Relaxed point defects in MoV2B6 (P6/mmm)

Each is one defect in a periodic cell, named by the atoms that it adds and removes. Nearby atoms may have rearranged, and its site needn't be the most stable one. Unless it was free, the lattice is the bulk crystal's, which may come from another functional.

One interstitial H atom (B12HMo2V4), relaxed in r2SCAN with the lattice free:
19
Lattice="2.6273 4.5482 0 0 -9.0964 -0.0001 0 0 -6.2104" pbc="T T T"
H 0.812 -4.535 -6.21
V 2.615 -1.551 -6.21
Mo 0.067 0.013 -6.21
V 2.615 1.577 -6.21
B 0.898 -1.522 -4.65
B 0.898 1.549 -4.65
B 0.865 -4.535 -4.62
B 1.758 -2.997 -4.635
B 1.773 0.013 -4.626
B 1.758 3.023 -4.635
V 0.01 -6.052 -3.104
V 0.01 -3.018 -3.104
Mo 0.021 0.013 -3.104
B 0.865 -4.535 -1.589
B 1.758 -2.997 -1.573
B 0.898 -1.522 -1.559
B 1.773 0.013 -1.582
B 0.898 1.549 -1.559
B 1.758 3.023 -1.573
